Relaxed crystal structures

Li2BaMg(PO4)2 (P-3), relaxed in r2SCAN:
{"group": "P-3", "cell": {"a": 5.037, "c": 7.062}, "sites": [["Li", "2d", "1/3", "2/3", 0.2621], ["Ba", "1a", 0, 0, 0], ["Mg", "1b", 0, 0, 0.5], ["P", "2d", "1/3", "2/3", 0.7493], ["O", "2d", "1/3", "2/3", 0.967], ["O", "6g", 0.0622, 0.3596, 0.6791]]}

Cs3Nd(PO4)2 (P-3m1), relaxed in r2SCAN:
{"group": "P-3m1", "cell": {"a": 5.883, "c": 8.642}, "sites": [["Cs", "1a", 0, 0, 0], ["Cs", "2d", "1/3", "2/3", 0.2306], ["Nd", "1b", 0, 0, 0.5], ["P", "2d", "1/3", "2/3", 0.717], ["O", "2d", "1/3", "2/3", 0.8932], ["O", "6i", 0.19, 0.81, 0.6558]]}

Cs3Nd(PO4)2 (P21/m), relaxed in r2SCAN:
{"group": "P2_1/m", "cell": {"a": 8.186, "b": 5.902, "c": 9.926, "beta": 90.77}, "sites": [["Cs", "2e", -0.0069, 0.25, 0.1951], ["Cs", "2e", 0.2823, 0.25, 0.9218], ["Cs", "2e", 0.8651, 0.25, 0.5855], ["Nd", "2e", 0.4989, 0.25, 0.2915], ["P", "2e", 0.3333, 0.25, 0.5711], ["P", "2e", 0.7069, 0.25, 0.905], ["O", "2e", 0.2444, 0.25, 0.4316], ["O", "2e", 0.5162, 0.25, 0.5391], ["O", "2e", 0.6465, 0.25, 0.0522], ["O", "2e", 0.8944, 0.25, 0.9026], ["O", "4f", 0.2867, 0.0355, 0.652], ["O", "4f", 0.3577, 0.5368, 0.1709]]}

Cs3Nd(PO4)2 (P21/m), relaxed in HSEsol:
{"group": "P2_1/m", "cell": {"a": 8.096, "b": 5.854, "c": 9.806, "beta": 90.66}, "sites": [["Cs", "2e", -0.0062, 0.25, 0.1951], ["Cs", "2e", 0.2818, 0.25, 0.9215], ["Cs", "2e", 0.8629, 0.25, 0.5862], ["Nd", "2e", 0.5002, 0.25, 0.2901], ["P", "2e", 0.3327, 0.25, 0.5707], ["P", "2e", 0.7078, 0.25, 0.9065], ["O", "2e", 0.2438, 0.25, 0.4302], ["O", "2e", 0.5168, 0.25, 0.5384], ["O", "2e", 0.6481, 0.25, 0.0554], ["O", "2e", 0.8963, 0.25, 0.9033], ["O", "4f", 0.2859, 0.0349, 0.6525], ["O", "4f", 0.3578, 0.5362, 0.1692]]}

CsK2Ho(PO4)2 (P-3m1), relaxed in r2SCAN:
{"group": "P-3m1", "cell": {"a": 5.646, "c": 7.962}, "sites": [["Cs", "1a", 0, 0, 0], ["K", "2d", "1/3", "2/3", 0.2535], ["Ho", "1b", 0, 0, 0.5], ["P", "2d", "1/3", "2/3", 0.7312], ["O", "2d", "1/3", "2/3", 0.9209], ["O", "6i", 0.1849, 0.8151, 0.6624]]}
